Relaxed structures: Fm-3m Ar(110) on F-43m BeS(110)

8 cells of Ar(110) on 9 of BeS(110), with [001] along [1-1-4]; the film is strained by −0.3% and −0.3% in the plane and +0.8% along its normal. The learned potential PET-MAD placed the film on the substrate, for up to three pairs of terminations. DFT then relaxed up to 6 Å on each side of the interface, with the rest of the substrate held and the rest of the film rigid, and the same atoms of each slab alone.

The interface (Ar80Be99S99), relaxed in r2SCAN+rVV10:
278
Lattice="3.4399 9.7294 0 -13.7595 4.8647 0 0 0 51.2" pbc="T T F"
S -8.602 3.59 6.545
S -5.162 3.59 6.545
S -1.722 3.59 6.545
S -12.042 8.455 6.545
S -8.602 8.455 6.545
S -5.162 8.455 6.545
S -1.722 8.455 6.545
S 1.717 8.455 6.545
S -8.602 13.319 6.545
Be -10.322 4.526 7.036
Be -6.882 4.526 7.036
Be -3.442 4.526 7.036
Be -0.002 4.526 7.036
Be -10.322 9.39 7.036
Be -6.882 9.39 7.036
Be -3.442 9.39 7.036
Be -0.002 9.39 7.036
Be -10.322 14.255 7.036
Be -5.158 2.434 8.295
Be -1.718 2.434 8.295
Be -12.037 7.299 8.295
Be -8.598 7.299 8.295
Be -5.158 7.299 8.295
Be -1.718 7.299 8.295
Be 1.722 7.299 8.295
Be -8.598 12.164 8.295
Be -5.158 12.164 8.295
S -3.438 1.22 8.353
S 0.002 1.22 8.353
S -10.318 6.085 8.353
S -6.878 6.085 8.353
S -3.438 6.085 8.353
S 0.002 6.085 8.353
S -10.318 10.949 8.353
S -6.878 10.949 8.353
S -3.438 10.949 8.353
S -8.599 3.641 10.051
S -5.159 3.641 10.051
S -1.719 3.641 10.051
Be -10.319 4.861 10.081
Be -6.879 4.861 10.081
Be -3.439 4.861 10.081
Be 0.001 4.861 10.081
S -12.039 8.506 10.051
S -8.599 8.506 10.051
S -5.159 8.506 10.051
S -1.719 8.506 10.051
S 1.72 8.506 10.051
Be -10.319 9.726 10.081
Be -6.879 9.726 10.081
Be -3.439 9.726 10.081
Be 0.001 9.726 10.081
S -8.599 13.371 10.051
Be -10.319 14.591 10.081
S -3.44 1.216 11.774
S 0 1.216 11.774
Be -5.16 2.432 11.774
Be -1.72 2.432 11.774
S -10.32 6.081 11.774
S -6.88 6.081 11.774
S -3.44 6.081 11.774
S 0 6.081 11.774
Be -12.04 7.297 11.774
Be -8.6 7.297 11.774
Be -5.16 7.297 11.774
Be -1.72 7.297 11.774
Be 1.72 7.297 11.774
S -10.32 10.946 11.774
S -6.88 10.946 11.774
S -3.44 10.946 11.774
Be -8.6 12.162 11.774
Be -5.16 12.162 11.774
Be 0 0 13.494
S -8.6 3.649 13.494
S -5.16 3.648 13.494
S -1.72 3.648 13.494
Be -10.32 4.865 13.494
Be -6.88 4.865 13.494
Be -3.44 4.865 13.494
Be 0 4.865 13.494
S -12.04 8.513 13.494
S -8.6 8.513 13.494
S -5.16 8.513 13.494
S -1.72 8.513 13.494
S 1.72 8.513 13.494
Be -10.32 9.729 13.494
Be -6.88 9.729 13.494
Be -3.44 9.729 13.494
Be 0 9.729 13.494
S -8.6 13.378 13.494
S -3.44 1.216 15.214
S 0 1.216 15.214
Be -5.16 2.432 15.214
Be -1.72 2.432 15.214
S -10.32 6.081 15.214
S -6.88 6.081 15.214
S -3.44 6.081 15.214
S 0 6.081 15.214
Be -12.04 7.297 15.214
Be -8.6 7.297 15.214
Be -5.16 7.297 15.214
Be -1.72 7.297 15.214
Be 1.72 7.297 15.214
S -10.32 10.946 15.214
S -6.88 10.946 15.214
S -3.44 10.946 15.214
Be -8.6 12.162 15.214
Be -5.16 12.162 15.214
Be 0 0 16.934
S -8.6 3.649 16.934
S -5.16 3.648 16.934
S -1.72 3.648 16.934
Be -10.32 4.865 16.934
Be -6.88 4.865 16.934
Be -3.44 4.865 16.934
Be 0 4.865 16.934
S -12.04 8.513 16.934
S -8.6 8.513 16.934
S -5.16 8.513 16.934
S -1.72 8.513 16.934
S 1.72 8.513 16.934
Be -10.32 9.729 16.934
Be -6.88 9.729 16.934
Be -3.44 9.729 16.934
Be 0 9.729 16.934
S -8.6 13.378 16.934
S -3.44 1.216 18.654
S 0 1.216 18.654
Be -5.16 2.432 18.654
Be -1.72 2.432 18.654
S -10.32 6.081 18.654
S -6.88 6.081 18.654
S -3.44 6.081 18.654
S 0 6.081 18.654
Be -12.04 7.297 18.654
Be -8.6 7.297 18.654
Be -5.16 7.297 18.654
Be -1.72 7.297 18.654
Be 1.72 7.297 18.654
S -10.32 10.946 18.654
S -6.88 10.946 18.654
S -3.44 10.946 18.654
Be -8.6 12.162 18.654
Be -5.16 12.162 18.654
S -8.6 3.638 20.382
S -5.16 3.639 20.383
S -1.721 3.64 20.382
Be -10.32 4.861 20.358
Be -6.88 4.861 20.359
Be -3.441 4.861 20.359
Be -0.002 4.862 20.359
S -12.041 8.507 20.38
S -8.601 8.507 20.379
S -5.16 8.504 20.381
S -1.721 8.504 20.383
S 1.719 8.504 20.382
Be -10.321 9.728 20.36
Be -6.88 9.726 20.358
Be -3.441 9.726 20.36
Be -0.001 9.727 20.361
Be 3.438 9.727 20.359
S -8.601 13.37 20.38
S -3.442 1.222 22.095
S -0.003 1.224 22.091
S -10.321 6.089 22.089
S -6.882 6.083 22.094
S -3.441 6.082 22.094
S -0.001 6.084 22.096
S -10.321 10.95 22.096
S -6.882 10.949 22.092
S -3.441 10.948 22.097
Be -5.162 2.439 22.16
Be -1.723 2.442 22.158
Be -12.042 7.309 22.154
Be -8.601 7.308 22.156
Be -5.162 7.302 22.156
Be -1.722 7.303 22.159
Be 1.719 7.304 22.16
Be -8.6 12.17 22.155
Be -5.161 12.168 22.159
Be -10.318 4.557 23.433
Be -6.881 4.551 23.442
Be -3.442 4.55 23.444
Be -0.003 4.554 23.447
Be -10.323 9.42 23.447
Be -6.884 9.415 23.437
Be -3.444 9.416 23.445
Be -0.002 9.418 23.441
Be -10.32 14.287 23.436
S -8.603 3.605 23.901
S -5.162 3.602 23.908
S -1.722 3.602 23.906
S -12.043 8.468 23.901
S -8.604 8.469 23.902
S -5.166 8.465 23.9
S -1.723 8.468 23.901
S 1.721 8.474 23.901
S -8.597 13.342 23.892
Ar -3.833 10.93 26.539
Ar -10.006 11.204 26.478
Ar 0.114 6.38 26.671
Ar -8.294 6.062 26.896
Ar -0.235 10.357 26.917
Ar -13.554 5.26 26.972
Ar -3.567 7.026 27.104
Ar -7.062 9.33 27.388
Ar -6.93 12.959 27.515
Ar -11.555 8.28 27.596
Ar -1.703 3.506 27.809
Ar -5.432 4.037 27.811
Ar 2.295 7.244 29.589
Ar -1.161 8.083 29.651
Ar -4.477 9.484 29.762
Ar -10.298 6.069 29.936
Ar -9.254 9.367 30.332
Ar -0.829 0.914 30.382
Ar -7.903 3.219 30.385
Ar -4.473 1.773 30.518
Ar -6.609 6.685 30.501
Ar -3.186 5.331 30.576
Ar 0.505 4.378 30.781
Ar -8.159 12.823 30.982
Ar -1.953 2.847 33.053
Ar -5.393 4.063 33.053
Ar -8.833 5.279 33.053
Ar -12.273 6.496 33.053
Ar -0.233 7.712 33.053
Ar -3.673 8.928 33.053
Ar -7.113 10.144 33.053
Ar -10.553 11.36 33.053
Ar 0.627 4.671 34.897
Ar -2.813 5.888 34.897
Ar -6.253 7.104 34.897
Ar -9.693 8.32 34.897
Ar 2.346 9.536 34.897
Ar -1.093 10.752 34.897
Ar -4.533 11.969 34.897
Ar -7.973 13.185 34.897
Ar -1.953 2.847 36.741
Ar -5.393 4.063 36.741
Ar -8.833 5.279 36.741
Ar -12.273 6.496 36.741
Ar -0.233 7.712 36.741
Ar -3.673 8.928 36.741
Ar -7.113 10.144 36.741
Ar -10.553 11.36 36.741
Ar 0.627 4.671 38.585
Ar -2.813 5.888 38.585
Ar -6.253 7.104 38.585
Ar -9.693 8.32 38.585
Ar 2.346 9.536 38.585
Ar -1.093 10.752 38.585
Ar -4.533 11.969 38.585
Ar -7.973 13.185 38.585
Ar -1.96 2.845 40.583
Ar -5.4 4.061 40.583
Ar -8.84 5.277 40.583
Ar -12.279 6.493 40.583
Ar -0.24 7.709 40.583
Ar -3.68 8.925 40.583
Ar -7.12 10.142 40.583
Ar -10.559 11.358 40.583
Ar 0.618 4.656 42.505
Ar -2.822 5.872 42.505
Ar -6.262 7.089 42.505
Ar -9.702 8.305 42.505
Ar 2.338 9.521 42.505
Ar -1.102 10.737 42.505
Ar -4.542 11.953 42.505
Ar -7.982 13.169 42.505
Ar -1.966 2.843 44.446
Ar -5.405 4.059 44.446
Ar -8.845 5.275 44.446
Ar -12.285 6.491 44.446
Ar -0.246 7.707 44.446
Ar -3.686 8.924 44.446
Ar -7.125 10.14 44.446
Ar -10.565 11.356 44.446

The strained slab of Fm-3m Ar(110) alone (Ar80), relaxed in r2SCAN+rVV10:
80
Lattice="3.4399 9.7294 0 -13.7595 4.8647 0 0 0 30.72" pbc="T T F"
Ar 0.691 5.051 6.747
Ar -2.751 6.232 6.728
Ar -6.225 7.469 6.747
Ar 2.217 9.447 6.73
Ar -1.243 10.678 6.728
Ar -4.696 11.881 6.735
Ar -8.127 13.095 6.737
Ar -9.656 8.703 6.756
Ar -5.448 4.227 8.323
Ar -8.886 5.407 8.323
Ar -12.315 6.627 8.331
Ar -2.035 2.978 8.352
Ar -7.17 10.281 8.926
Ar -0.287 7.844 8.972
Ar -3.723 9.05 8.956
Ar -10.569 11.466 8.974
Ar -6.351 7.104 10.541
Ar -9.787 8.295 10.539
Ar -1.068 11.036 10.547
Ar -4.519 12.276 10.548
Ar 0.535 4.648 10.562
Ar -2.916 5.85 10.559
Ar 2.36 9.829 10.556
Ar -7.961 13.47 10.552
Ar -1.951 2.983 12.599
Ar -5.391 4.199 12.599
Ar -8.83 5.416 12.599
Ar -12.27 6.632 12.599
Ar -0.231 7.848 12.599
Ar -3.671 9.064 12.599
Ar -7.11 10.28 12.599
Ar -10.55 11.496 12.599
Ar 0.629 4.807 14.443
Ar -2.811 6.024 14.443
Ar -6.251 7.24 14.443
Ar -9.69 8.456 14.443
Ar 2.349 9.672 14.443
Ar -1.091 10.888 14.443
Ar -4.531 12.105 14.443
Ar -7.97 13.321 14.443
Ar -1.951 2.983 16.287
Ar -5.391 4.199 16.287
Ar -8.83 5.416 16.287
Ar -12.27 6.632 16.287
Ar -0.231 7.848 16.287
Ar -3.671 9.064 16.287
Ar -7.11 10.28 16.287
Ar -10.55 11.496 16.287
Ar 0.629 4.807 18.131
Ar -2.811 6.024 18.131
Ar -6.251 7.24 18.131
Ar -9.69 8.456 18.131
Ar 2.349 9.672 18.131
Ar -1.091 10.888 18.131
Ar -4.531 12.105 18.131
Ar -7.97 13.321 18.131
Ar -1.957 2.981 20.129
Ar -5.397 4.197 20.129
Ar -8.837 5.413 20.129
Ar -12.277 6.629 20.129
Ar -0.237 7.845 20.129
Ar -3.677 9.061 20.129
Ar -7.117 10.278 20.129
Ar -10.557 11.494 20.129
Ar 0.62 4.792 22.051
Ar -2.82 6.008 22.051
Ar -6.259 7.225 22.051
Ar -9.699 8.441 22.051
Ar 2.34 9.657 22.051
Ar -1.1 10.873 22.051
Ar -4.539 12.089 22.051
Ar -7.979 13.306 22.051
Ar -1.963 2.979 23.992
Ar -5.403 4.195 23.992
Ar -8.843 5.411 23.992
Ar -12.283 6.627 23.992
Ar -0.243 7.844 23.992
Ar -3.683 9.06 23.992
Ar -7.123 10.276 23.992
Ar -10.563 11.492 23.992
